Relaxed structures from a DFT study of Cu substituting for Al at the coincidence interface of Al-terminated θ-CuAl2(001) with O-terminated α-quartz SiO2(0001)

They can include metastable forms and reference structures, such as a clean host or a free molecule. Learned potentials proposed many of the starting structures, and made any amorphous part.

A periodic cell (Al59Cu31O60Si25), relaxed in r2SCAN with the first 33 atoms held:
175
Lattice="6.0007 6.0007 0 -12.0015 6.0007 0 0.1169 0.6609 22.6178" pbc="T T T"
Al 0.619 3.66 0.053
Al -5.55 5.508 0.087
Al 3.239 3.536 0.199
Al -7.924 4.222 0.271
Cu -5.971 8.107 0.367
Cu 0.267 1.267 0.821
Al 4.254 6.035 0.824
Al -0.19 6.169 0.822
Cu -5.81 2.96 0.87
Al -7.875 6.956 1.012
Cu -3.74 4.125 1.244
Al -4.161 9.247 1.242
Si 0.973 8.276 19.82
Si -8.948 5.575 20.029
Si -3.844 6.82 20.084
Si -0.735 3.488 20.204
Si -7.188 10.127 20.227
O -0.461 8.734 20.315
O -10.153 6.341 20.795
O -2.442 6.659 20.939
O -5.091 6.608 21.023
O 2.003 7.923 21.016
O -8.457 9.69 21.11
O -2.273 10.514 21.092
O 0.512 3.317 21.195
O -2.027 3.926 21.155
Al -1.923 8.589 21.187
O -5.868 10.186 21.176
Cu -9.641 8.009 22.038
Al -5.25 11.638 22.083
Al -3.192 2.905 22.272
Al -2.028 5.475 22.258
Cu 2.129 6.307 22.436
Cu -2.004 7.804 1.083
Cu -9.874 5.684 1.414
Cu -1.142 3.598 1.744
Cu -4.2 6.749 1.769
Cu 1.936 7.024 1.812
Cu -7.156 9.689 1.96
Al -2.226 5.652 2.875
Al 0.851 4.779 2.984
Al -5.191 4.762 3.098
Al -6.132 7.687 3.116
Al -0.203 7.707 3.112
Al -0.28 1.625 3.161
Al 2.761 2.853 3.228
Al -3.183 2.826 3.254
Al 3.798 5.622 3.348
Al -8.08 5.736 3.289
Al -3.008 8.556 3.34
Al -5.046 10.505 3.386
Cu -7.088 3.718 4.22
Cu -1.109 3.736 4.242
Cu -10.188 6.696 4.154
Cu 1.833 6.731 4.284
Cu -4.146 6.672 4.355
Cu -7.133 9.664 4.428
Al 0.949 2.724 5.423
Al -0.145 5.738 5.443
Al -2.072 1.661 5.484
Al -5.056 2.777 5.462
Al -3.125 4.694 5.483
Al -6.16 5.761 5.494
Al -8.137 7.654 5.509
Al -3.198 10.611 5.497
Al -6.224 11.754 5.545
Al -2.073 7.571 5.579
Al -5.126 8.704 5.622
Al 2.799 4.651 5.671
Cu -1.06 3.696 6.644
Cu -1.123 9.683 6.574
Cu -10.161 6.657 6.675
Cu 1.906 6.741 6.736
Cu -4.143 6.703 6.809
Cu -7.178 9.678 6.873
Al -7.97 5.792 7.664
Al -0.193 7.585 7.73
Al -3.098 2.794 7.767
Al -5.049 4.658 7.855
Al -3.153 8.711 7.922
Al -5.164 10.583 7.895
Al 0.074 1.811 7.999
Al 0.782 4.827 7.965
Al -2.181 5.663 7.962
Al -9.186 8.643 8.024
Al -6.105 7.741 8.082
Cu 3.204 5.124 8.21
Cu -1.024 9.58 8.872
Cu -1.148 3.68 9.053
Cu -10.093 6.412 9.104
Cu 1.945 7.026 9.206
Cu -4.137 6.764 9.398
Cu -7.205 9.677 9.456
Al -8.655 4.693 10.074
Al -8.008 7.271 10.116
Al -6.028 5.364 10.274
Al -2.178 7.94 10.415
Al 0.447 8.495 10.369
Al -2.539 2.441 10.575
Al 0.693 4.063 10.606
Al -5.608 11.096 10.618
Al 3.37 5.584 10.656
Al -1.859 5.271 10.789
Al -5.629 8.172 10.888
Al -10.491 7.758 11.051
O -2.539 9.551 11.537
O -5.453 3.98 11.567
O -2.877 3.954 11.711
O 2.013 5.167 11.786
O 3.98 7.07 11.794
O -8.852 7.577 11.824
O -5.012 9.745 11.765
O -0.412 4.992 11.89
O -11.52 6.475 11.902
O -6.329 7.659 12.455
Si -4.223 4.188 12.623
Si -3.677 9.585 12.702
Si -0.782 0.871 12.865
Si 0.815 5.437 12.865
Si -7.794 7.873 13.036
O -4.293 5.685 13.192
O 0.547 6.912 13.463
O -3.534 8.194 13.484
O -0.488 2.246 13.623
O -8.097 9.372 13.578
O -3.608 10.843 13.685
O -4.221 3.141 13.846
O 5.042 5.674 13.916
O 0.988 4.387 14.083
Si -3.857 6.817 14.257
O -8.07 6.883 14.278
Si 1.076 7.916 14.636
Si -7.425 10.325 14.685
Si 0.069 3.247 14.772
Si -8.81 5.598 14.877
O -2.512 6.279 14.977
O -5.01 7.109 15.339
O -1.205 3.973 15.421
O -7.722 4.563 15.439
O -6.212 9.504 15.388
O 2.151 7.077 15.487
O -0.097 8.502 15.582
O 0.933 2.417 15.834
O 3.527 4.782 15.807
O -9.866 6.066 16
Si -2.003 5.207 16.083
Si -5.69 8.241 16.273
Si -0.885 9.633 16.448
Si 2.69 5.955 16.531
O -3.274 4.513 16.787
Si -10.499 7.295 16.852
O -1.036 6.021 17.082
O -6.879 7.479 17.058
O 1.456 5.182 17.245
O -5.847 4.563 17.26
O -4.576 8.819 17.29
O 3.653 6.772 17.525
O -1.951 8.95 17.47
O -11.715 6.707 17.731
O -9.355 7.973 17.782
Si -4.383 4.638 17.947
Si 0.187 5.723 18.107
Si -3.354 9.232 18.229
Si -7.833 7.8 18.334
Si 4.894 6.809 18.555
O -4.058 6.05 18.683
O -3.471 10.755 18.723
O 0.744 7.041 18.805
O -4.255 3.445 18.995
O -7.147 9.114 18.96
O -0.395 4.666 19.156
O -1.14 2.187 19.369
O -7.854 6.628 19.454
O 4.701 5.615 19.6
O -3.407 8.385 19.656

A slab (Al59Cu31O60Si25, net moment 1.7 μB), relaxed in r2SCAN with the first 33 atoms held:
175
Lattice="6.0007 6.0007 0 -12.0015 6.0007 0 0 0 34.44" pbc="T T F"
Si 0.973 8.276 14.96
Si -8.948 5.575 15.169
Si -3.844 6.82 15.224
Si -0.735 3.488 15.343
Si -7.188 10.127 15.366
O -0.461 8.734 15.455
O -10.153 6.341 15.935
O -2.442 6.659 16.078
O 3.544 3.689 16.25
O -8.274 4.513 16.232
O -5.091 6.608 16.162
O 2.003 7.923 16.155
O 0.512 3.317 16.334
O -2.027 3.926 16.295
Al -1.923 8.589 16.326
O -5.868 10.186 16.315
Al -11.251 5.637 17.222
Cu -9.641 8.009 17.177
Al -3.192 2.905 17.411
Al -2.028 5.475 17.397
Cu 2.129 6.307 17.576
Al 0.736 4.32 17.81
Al -5.433 6.169 17.845
Al 3.356 4.197 17.956
Al -7.807 4.883 18.028
Cu -5.854 8.768 18.124
Cu 0.384 1.928 18.578
Cu -5.693 3.621 18.627
Al 4.371 6.695 18.581
Al -0.073 6.829 18.58
Al -7.758 7.617 18.769
Cu -3.624 4.786 19.001
Al -4.044 9.908 18.999
O -8.611 7.806 6.534
O -3.51 9.717 6.498
O -0.243 0.693 6.582
O -3.255 3.977 6.572
O 1.554 5.705 6.682
O -10.892 6.53 7.425
O -6.271 7.832 7.604
O -2.163 4.128 7.753
O 2.673 5.833 7.835
Si -4.078 9.255 7.903
Si -7.913 7.773 7.985
Si -3.745 4.034 8.113
O -5.755 9.099 8.085
Si -0.335 0.583 8.192
Si 1.142 5.423 8.221
O -3.46 7.807 8.328
O -4.452 5.333 8.736
O -4.345 2.75 8.838
O 0.852 3.965 8.792
O -8.239 6.426 8.815
O 5.208 5.304 8.991
O -8.243 9.005 8.99
O -0.692 1.848 9.108
O 0.289 6.516 9.057
O -3.822 10.298 9.142
Si -3.896 6.706 9.399
Si -0.032 3.114 9.84
Si -7.515 10.155 9.837
Si -8.954 5.44 9.856
Si 0.896 7.784 9.874
O -2.596 6.333 10.29
O -1.212 4.042 10.409
O -5.058 7.266 10.376
O -0.261 8.59 10.65
O -7.797 4.749 10.749
O 3.325 4.904 10.687
O -9.934 6.253 10.876
O 1.952 7.191 10.941
O -6.464 9.518 10.898
O 0.88 2.593 11.074
Si -1.94 5.212 11.225
Si -5.689 8.237 11.476
Si -6.909 3.726 11.587
Si 2.693 5.969 11.694
Si -10.467 7.373 11.904
O -3.108 4.446 12.045
O -0.886 5.976 12.183
O -5.741 4.555 12.348
O -6.725 7.331 12.34
O -4.513 8.785 12.453
O 1.604 5.119 12.566
O 3.804 6.694 12.607
O -1.879 9.014 12.701
O -9.253 7.947 12.831
O 0.414 0.739 12.905
Si -4.314 4.62 13.086
Si 0.267 5.69 13.271
Si -3.318 9.238 13.383
Si -7.78 7.762 13.475
Si -1.006 0.797 13.673
O -4.027 6.045 13.836
O -9.486 4.76 13.883
O 0.762 7.033 13.977
O -7.145 9.104 14.12
O -4.252 3.468 14.193
O -0.4 4.7 14.351
O -1.114 2.176 14.515
O -7.861 6.65 14.663
O 4.765 5.63 14.765
O -3.392 8.397 14.838
Cu -1.885 8.474 18.871
Cu -9.751 6.348 19.199
Cu -1.037 4.269 19.508
Cu -4.087 7.397 19.543
Cu 2.034 7.697 19.582
Cu -7.026 10.351 19.694
Al -2.121 6.318 20.626
Al 0.941 5.444 20.751
Al -6.012 8.337 20.849
Al -0.195 2.288 20.896
Al 2.866 3.508 20.922
Al -5.121 5.418 20.876
Al -0.109 8.401 20.877
Al -3.11 3.506 21.027
Al 3.897 6.295 21.069
Al -7.946 6.363 21.069
Al -2.882 9.216 21.118
Al -4.899 11.153 21.145
Cu -10.079 7.372 21.88
Cu -1.026 4.399 21.99
Cu 1.915 7.403 22.036
Cu -6.997 4.366 22.125
Cu -4.045 7.323 22.116
Cu -7.016 10.315 22.116
Al 1.013 3.389 23.188
Al -3.058 5.337 23.247
Al -0.082 6.404 23.218
Al -8.021 8.291 23.232
Al -0.103 0.408 23.264
Al -2.002 2.315 23.26
Al -4.989 3.434 23.308
Al -9.07 5.278 23.327
Al 2.892 5.286 23.331
Al -4.987 9.364 23.338
Al -6.07 6.396 23.356
Al -1.971 8.296 23.425
Cu -1.023 4.352 24.39
Cu -10.053 7.341 24.394
Cu 1.97 7.357 24.442
Cu -7.038 10.336 24.494
Cu -7.022 4.356 24.573
Cu -4.042 7.349 24.551
Al -0.099 2.283 25.559
Al -3.087 3.416 25.595
Al 2.893 3.382 25.598
Al 1.009 5.305 25.575
Al -8.012 6.434 25.645
Al -1.955 6.375 25.618
Al -4.992 11.299 25.629
Al 3.963 6.349 25.718
Al -6.098 8.321 25.703
Al -0.049 8.29 25.666
Al -5.004 5.326 25.765
Al -3.063 9.388 25.782
Cu -1.033 4.322 26.822
Cu -10.071 7.348 26.861
Cu 1.978 7.355 26.9
Cu -7.045 10.366 26.935
Cu -4.038 7.36 27.044
Cu -7.023 4.335 27.06
Cu 2.641 5.045 27.622
Al -0.11 0.436 27.883
Al -1.961 2.302 27.866
Al 0.934 3.334 27.931
Al -4.862 3.429 27.912
Al -9.12 5.342 27.932
Al -3.018 5.265 27.913
Al -6.327 6.613 27.897
Al -1.714 8.012 27.873
Al -4.969 9.51 27.932
Al -8.205 8.501 28.019
Al 0.185 6.115 28.062

A slab (Al59Cu31O60Si25, net moment 1.7 μB), relaxed in r2SCAN with the first 33 atoms held:
175
Lattice="6.0007 6.0007 0 -12.0015 6.0007 0 0 0 34.44" pbc="T T F"
Si 0.973 8.276 14.96
Si -8.948 5.575 15.169
Si -3.844 6.82 15.224
Si -0.735 3.488 15.343
Si -7.188 10.127 15.366
O -0.461 8.734 15.455
O -10.153 6.341 15.935
O -2.442 6.659 16.078
O 3.544 3.689 16.25
O -8.274 4.513 16.232
O -5.091 6.608 16.162
O 2.003 7.923 16.155
O 0.512 3.317 16.334
O -2.027 3.926 16.295
Al -1.923 8.589 16.326
O -5.868 10.186 16.315
Al -11.251 5.637 17.222
Cu -9.641 8.009 17.177
Al -3.192 2.905 17.411
Al -2.028 5.475 17.397
Cu 2.129 6.307 17.576
Al 0.736 4.32 17.81
Al -5.433 6.169 17.845
Al 3.356 4.197 17.956
Al -7.807 4.883 18.028
Cu -5.854 8.768 18.124
Cu 0.384 1.928 18.578
Cu -5.693 3.621 18.627
Al 4.371 6.695 18.581
Al -0.073 6.829 18.58
Al -7.758 7.617 18.769
Cu -3.624 4.786 19.001
Al -4.044 9.908 18.999
O -8.611 7.804 6.536
O -3.506 9.716 6.499
O -0.246 0.692 6.579
O -3.261 3.976 6.57
O 1.542 5.704 6.676
O -10.895 6.523 7.421
O -6.269 7.83 7.605
O -2.166 4.125 7.747
O 2.667 5.832 7.823
Si -4.077 9.253 7.904
Si -7.911 7.769 7.986
Si -3.747 4.031 8.113
O -5.754 9.1 8.079
Si -0.337 0.581 8.189
Si 1.139 5.422 8.217
O -3.461 7.805 8.328
O -4.452 5.33 8.738
O -4.344 2.748 8.84
O 0.854 3.964 8.791
O -8.239 6.42 8.813
O 5.199 5.304 8.987
O -8.242 8.999 8.994
O -0.689 1.847 9.105
O 0.288 6.515 9.056
O -3.822 10.295 9.144
Si -3.896 6.705 9.399
Si -0.031 3.114 9.839
Si -7.515 10.152 9.837
Si -8.954 5.437 9.856
Si 0.896 7.781 9.875
O -2.596 6.332 10.291
O -1.213 4.041 10.405
O -5.058 7.265 10.375
O -7.796 4.747 10.75
O 3.325 4.899 10.69
O -0.261 8.588 10.65
O -9.933 6.253 10.875
O 1.951 7.186 10.941
O -6.46 9.519 10.896
O 0.88 2.593 11.074
Si -1.938 5.21 11.225
Si -5.687 8.237 11.476
Si -6.908 3.724 11.588
Si 2.694 5.966 11.695
Si -10.466 7.373 11.903
O -3.105 4.444 12.047
O -0.883 5.974 12.181
O -5.739 4.554 12.346
O -6.723 7.332 12.34
O -4.511 8.784 12.451
O 1.607 5.118 12.571
O 3.806 6.693 12.606
O -1.877 9.014 12.703
O -9.252 7.947 12.83
O 0.416 0.739 12.905
Si -4.313 4.619 13.085
Si 0.268 5.69 13.271
Si -3.317 9.238 13.383
Si -7.78 7.762 13.475
Si -1.005 0.797 13.673
O -4.026 6.045 13.836
O -9.486 4.76 13.883
O 0.762 7.034 13.977
O -7.145 9.104 14.12
O -4.252 3.468 14.193
O -0.401 4.701 14.352
O -1.113 2.177 14.515
O -7.861 6.65 14.663
O 4.765 5.63 14.765
O -3.393 8.397 14.838
Cu -1.885 8.472 18.868
Cu -9.75 6.348 19.194
Cu -1.034 4.272 19.512
Cu -4.087 7.396 19.542
Cu 2.036 7.699 19.58
Cu -7.024 10.352 19.691
Al -2.121 6.316 20.628
Al 0.944 5.439 20.752
Al -6.013 8.333 20.847
Al -0.188 2.289 20.897
Al 2.869 3.497 20.92
Al -5.121 5.416 20.876
Al -0.108 8.408 20.874
Al -3.106 3.509 21.028
Al 3.901 6.296 21.07
Al -7.948 6.364 21.069
Al -2.877 9.215 21.115
Al -4.896 11.157 21.144
Cu -10.078 7.368 21.893
Cu -1.019 4.396 22.001
Cu 1.914 7.405 22.025
Cu -6.995 4.369 22.125
Cu -4.042 7.322 22.114
Cu -7.012 10.312 22.108
Al 1.002 3.372 23.202
Al -0.08 6.404 23.22
Al -8.021 8.286 23.233
Al -0.094 0.413 23.268
Al -1.993 2.324 23.261
Al -4.986 3.444 23.303
Al -9.071 5.289 23.329
Al -3.044 5.337 23.251
Al 2.879 5.273 23.32
Al -4.976 9.361 23.334
Al -6.067 6.396 23.355
Al -1.969 8.295 23.423
Cu -1.015 4.35 24.415
Cu -10.055 7.342 24.417
Cu 1.97 7.363 24.419
Cu -4.031 7.337 24.549
Cu -7.034 10.331 24.478
Cu -7.029 4.363 24.571
Al -3.074 3.421 25.599
Al 2.899 3.379 25.597
Al 1.017 5.312 25.578
Al -1.957 6.368 25.632
Al 4.024 6.409 25.605
Al -4.983 11.304 25.633
Al -0.04 2.338 25.669
Al -8.017 6.428 25.655
Al -6.101 8.31 25.691
Al -0.052 8.283 25.654
Al -5.002 5.316 25.761
Al -3.066 9.378 25.78
Cu -1.027 4.332 26.866
Cu -10.064 7.347 26.898
Cu 1.993 7.36 26.861
Cu -7.038 10.367 26.904
Cu -4.035 7.342 27.041
Cu -7.036 4.332 27.054
Cu 1.247 3.647 27.602
Al -0.119 0.423 27.884
Al -1.962 2.288 27.869
Al -4.907 3.395 27.913
Al -3.052 5.217 27.908
Al -9.154 5.318 27.928
Al 2.95 5.353 27.933
Al -6.317 6.603 27.894
Al -1.716 8.016 27.874
Al -4.984 9.467 27.931
Al -8.205 8.476 28.013
Al 0.176 6.117 28.058

A slab (Al59Cu31O60Si25, net moment 1.7 μB), relaxed in r2SCAN with the first 33 atoms held:
175
Lattice="6.0007 6.0007 0 -12.0015 6.0007 0 0 0 34.44" pbc="T T F"
Si 0.973 8.276 14.96
Si -8.948 5.575 15.169
Si -3.844 6.82 15.224
Si -0.735 3.488 15.343
Si -7.188 10.127 15.366
O -0.461 8.734 15.455
O -10.153 6.341 15.935
O -2.442 6.659 16.078
O 3.544 3.689 16.25
O -8.274 4.513 16.232
O -5.091 6.608 16.162
O 2.003 7.923 16.155
O 0.512 3.317 16.334
O -2.027 3.926 16.295
Al -1.923 8.589 16.326
O -5.868 10.186 16.315
Al -11.251 5.637 17.222
Cu -9.641 8.009 17.177
Al -3.192 2.905 17.411
Al -2.028 5.475 17.397
Cu 2.129 6.307 17.576
Al 0.736 4.32 17.81
Al -5.433 6.169 17.845
Al 3.356 4.197 17.956
Al -7.807 4.883 18.028
Cu -5.854 8.768 18.124
Cu 0.384 1.928 18.578
Cu -5.693 3.621 18.627
Al 4.371 6.695 18.581
Al -0.073 6.829 18.58
Al -7.758 7.617 18.769
Cu -3.624 4.786 19.001
Al -4.044 9.908 18.999
O -8.611 7.805 6.535
O -3.504 9.714 6.498
O -0.248 0.685 6.577
O -3.262 3.975 6.569
O 1.543 5.705 6.676
O -10.896 6.519 7.418
O -6.269 7.832 7.603
O -2.166 4.127 7.744
O 2.669 5.833 7.823
Si -4.076 9.253 7.903
Si -7.91 7.77 7.985
Si -3.746 4.032 8.112
O -5.753 9.101 8.08
Si -0.337 0.58 8.188
Si 1.14 5.423 8.217
O -3.46 7.805 8.329
O -4.452 5.331 8.737
O -4.341 2.749 8.842
O 0.855 3.966 8.792
O -8.238 6.422 8.813
O 5.201 5.305 8.991
O -8.24 9 8.993
O -0.688 1.849 9.1
O 0.289 6.517 9.056
O -3.82 10.295 9.143
Si -3.896 6.705 9.399
Si -0.031 3.114 9.837
Si -7.515 10.153 9.838
Si -8.953 5.438 9.856
Si 0.897 7.782 9.875
O -2.597 6.332 10.293
O -1.213 4.041 10.403
O -5.059 7.265 10.375
O -0.26 8.588 10.65
O -7.795 4.749 10.749
O 3.324 4.898 10.69
O -9.932 6.253 10.875
O 1.95 7.186 10.942
O -6.46 9.518 10.898
O 0.879 2.592 11.073
Si -1.938 5.21 11.224
Si -5.687 8.236 11.476
Si -6.907 3.725 11.587
Si 2.694 5.965 11.696
Si -10.466 7.372 11.903
O -3.103 4.443 12.049
O -0.882 5.973 12.18
O -5.738 4.555 12.345
O -6.722 7.331 12.341
O -4.51 8.783 12.451
O 1.608 5.117 12.573
O 3.807 6.692 12.605
O -1.876 9.014 12.703
O -9.251 7.947 12.829
O 0.417 0.739 12.906
Si -4.312 4.619 13.085
Si 0.268 5.689 13.272
Si -3.316 9.238 13.383
Si -7.78 7.762 13.475
Si -1.005 0.797 13.673
O -4.025 6.045 13.836
O -9.486 4.76 13.883
O 0.761 7.034 13.977
O -7.145 9.104 14.12
O -4.252 3.469 14.194
O -0.401 4.702 14.352
O -1.113 2.177 14.514
O -7.861 6.651 14.663
O 4.765 5.63 14.765
O -3.392 8.397 14.839
Cu -1.884 8.472 18.868
Cu -9.757 6.349 19.195
Cu -1.037 4.271 19.513
Cu -4.092 7.4 19.532
Cu 2.035 7.693 19.589
Cu -7.024 10.363 19.69
Al -2.124 6.315 20.616
Al -5.133 5.414 20.85
Al 0.932 5.45 20.765
Al -6.022 8.344 20.842
Al -0.207 2.296 20.898
Al 2.857 3.512 20.908
Al -0.109 8.402 20.875
Al -3.109 3.506 21.035
Al 3.882 6.31 21.07
Al -7.966 6.374 21.072
Al -2.874 9.206 21.11
Al -4.886 11.15 21.154
Cu -10.097 7.379 21.881
Cu -1.026 4.41 22.01
Cu -6.996 4.371 22.092
Cu -4.052 7.316 22.08
Cu 1.898 7.405 22.053
Cu -7.021 10.329 22.105
Al 1 3.393 23.193
Al -3.054 5.342 23.24
Al -0.12 6.438 23.25
Al -8.052 8.311 23.216
Al -0.11 0.422 23.258
Al -2.017 2.335 23.276
Al -4.998 3.441 23.302
Al -9.071 5.267 23.335
Al 2.864 5.289 23.326
Al -6.099 6.416 23.305
Al -4.974 9.363 23.334
Al -2.037 8.362 23.479
Cu -1.025 4.369 24.43
Cu -10.068 7.349 24.4
Cu -7.013 4.395 24.53
Cu -4.083 7.324 24.494
Cu 1.946 7.367 24.468
Cu -7.058 10.35 24.473
Al -0.093 2.303 25.587
Al -3.068 3.412 25.632
Al 2.887 3.376 25.603
Al -8.031 6.424 25.627
Al -2.007 6.416 25.608
Al 3.994 6.404 25.638
Al -6.119 8.323 25.646
Cu -3.196 9.493 25.567
Al -4.965 11.266 25.608
Al -4.978 5.295 25.68
Al 1.002 5.316 25.652
Al -0.094 8.337 25.664
Cu -1.016 4.355 26.9
Cu -10.065 7.327 26.881
Cu -4.112 7.318 26.922
Cu -7.045 10.359 26.907
Cu -6.99 4.403 26.962
Cu 1.95 7.344 26.951
Al -2.114 8.399 27.742
Al -9.117 5.22 27.825
Al -0.239 6.525 27.844
Al -4.939 9.426 27.837
Al -0.099 0.396 27.861
Al -1.932 2.266 27.863
Al 1.034 3.387 27.871
Al -4.878 3.478 27.888
Al 2.868 5.236 27.87
Al -3.042 5.316 27.905
Al -6.261 6.561 27.86
Al -8.112 8.394 27.952

A slab (Al59Cu31O60Si25, net moment 1.7 μB), relaxed in r2SCAN with the first 33 atoms held:
175
Lattice="6.0007 6.0007 0 -12.0015 6.0007 0 0 0 34.44" pbc="T T F"
Si 0.973 8.276 14.96
Si -8.948 5.575 15.169
Si -3.844 6.82 15.224
Si -0.735 3.488 15.343
Si -7.188 10.127 15.366
O -0.461 8.734 15.455
O -10.153 6.341 15.935
O -2.442 6.659 16.078
O 3.544 3.689 16.25
O -8.274 4.513 16.232
O -5.091 6.608 16.162
O 2.003 7.923 16.155
O 0.512 3.317 16.334
O -2.027 3.926 16.295
Al -1.923 8.589 16.326
O -5.868 10.186 16.315
Al -11.251 5.637 17.222
Cu -9.641 8.009 17.177
Al -3.192 2.905 17.411
Al -2.028 5.475 17.397
Cu 2.129 6.307 17.576
Al 0.736 4.32 17.81
Al -5.433 6.169 17.845
Al 3.356 4.197 17.956
Al -7.807 4.883 18.028
Cu -5.854 8.768 18.124
Cu 0.384 1.928 18.578
Cu -5.693 3.621 18.627
Al 4.371 6.695 18.581
Al -0.073 6.829 18.58
Al -7.758 7.617 18.769
Cu -3.624 4.786 19.001
Al -4.044 9.908 18.999
O -8.61 7.802 6.536
O -3.502 9.715 6.499
O -0.249 0.687 6.577
O -3.264 3.975 6.569
O 1.54 5.705 6.674
O -10.897 6.52 7.416
O -6.268 7.831 7.605
O -2.167 4.127 7.745
O 2.667 5.833 7.819
Si -4.076 9.254 7.903
Si -7.909 7.768 7.986
Si -3.747 4.032 8.113
O -5.753 9.102 8.076
Si -0.337 0.58 8.187
Si 1.139 5.423 8.216
O -3.46 7.805 8.328
O -4.452 5.33 8.738
O -4.341 2.748 8.842
O 0.855 3.966 8.79
O -8.238 6.421 8.814
O 5.2 5.305 8.99
O -8.24 9 8.992
O -0.687 1.848 9.101
O 0.289 6.516 9.056
O -3.821 10.295 9.144
Si -3.896 6.705 9.399
Si -0.03 3.114 9.837
Si -7.515 10.153 9.838
Si -8.953 5.438 9.857
Si 0.896 7.782 9.876
O -2.596 6.332 10.291
O -1.212 4.04 10.403
O -5.058 7.265 10.376
O -0.262 8.588 10.649
O 3.324 4.898 10.689
O -7.795 4.748 10.751
O -9.933 6.253 10.875
O 1.949 7.185 10.943
O -6.461 9.518 10.897
O 0.88 2.593 11.072
Si -1.938 5.21 11.224
Si -5.687 8.237 11.476
Si -6.907 3.725 11.588
Si 2.694 5.965 11.696
Si -10.466 7.373 11.903
O -3.104 4.443 12.048
O -0.882 5.973 12.18
O -5.738 4.554 12.346
O -6.722 7.331 12.341
O -4.51 8.784 12.451
O 1.608 5.117 12.573
O 3.807 6.693 12.605
O -1.876 9.014 12.703
O -9.251 7.947 12.829
O 0.416 0.74 12.905
Si -4.312 4.619 13.085
Si 0.268 5.689 13.272
Si -3.317 9.238 13.383
Si -7.779 7.762 13.475
Si -1.005 0.797 13.673
O -4.026 6.045 13.836
O -9.486 4.76 13.883
O 0.762 7.034 13.977
O -7.144 9.104 14.12
O -4.252 3.468 14.194
O -0.401 4.702 14.352
O -1.114 2.177 14.515
O -7.861 6.651 14.663
O 4.765 5.63 14.765
O -3.392 8.397 14.838
Cu -1.885 8.471 18.867
Cu -9.757 6.352 19.203
Cu -1.037 4.271 19.507
Cu -4.088 7.398 19.539
Cu 2.038 7.694 19.582
Cu -7.024 10.352 19.698
Al -2.121 6.316 20.624
Al 0.955 5.431 20.747
Al -6.013 8.336 20.849
Al -0.2 2.287 20.89
Al 2.874 3.497 20.919
Al -5.116 5.417 20.873
Al -0.104 8.398 20.876
Al -3.106 3.505 21.028
Al 3.903 6.293 21.073
Al -7.951 6.37 21.07
Al -2.879 9.217 21.11
Al -4.899 11.149 21.153
Cu -10.087 7.37 21.875
Cu -1.019 4.399 21.99
Cu 1.918 7.399 22.036
Cu -6.991 4.368 22.103
Cu -4.045 7.324 22.105
Cu -7.017 10.309 22.131
Al 1.013 3.393 23.172
Al -3.054 5.337 23.242
Al -0.069 6.398 23.221
Al -8.026 8.29 23.244
Al -0.105 0.405 23.264
Al -2.003 2.325 23.259
Al -4.979 3.436 23.298
Al -9.074 5.281 23.316
Al 2.894 5.272 23.335
Al -6.063 6.397 23.345
Al -1.965 8.284 23.398
Al -4.993 9.356 23.355
Cu -1.02 4.361 24.398
Cu -10.061 7.353 24.388
Cu 1.977 7.357 24.447
Cu -7.009 4.353 24.533
Cu -4.032 7.349 24.535
Cu -7.032 10.325 24.529
Al -0.099 2.299 25.558
Al 2.92 3.363 25.639
Al -3.104 3.452 25.592
Al 1.02 5.296 25.598
Al -8.001 6.427 25.596
Al -1.975 6.386 25.623
Al -4.977 11.324 25.638
Al 4.006 6.389 25.654
Al -0.052 8.285 25.671
Al -3.075 9.425 25.695
Al -5.03 5.373 25.797
Al -6.06 8.319 25.784
Cu -1.035 4.339 26.841
Cu 1.98 7.344 26.917
Cu -10.075 7.363 26.859
Cu -7.028 4.264 26.971
Cu -4.047 7.408 27.017
Cu -7.017 10.36 27.002
Cu -6.397 6.534 27.633
Al -0.112 0.467 27.884
Al -1.971 2.32 27.859
Al 0.971 3.388 27.87
Al -4.873 3.47 27.891
Al 2.827 5.216 27.865
Al -3.039 5.314 27.918
Al -0.037 6.313 27.923
Al -1.896 8.163 27.904
Al -8.051 8.293 27.95
Al -4.747 9.666 27.912
Al -8.859 5.532 28.052
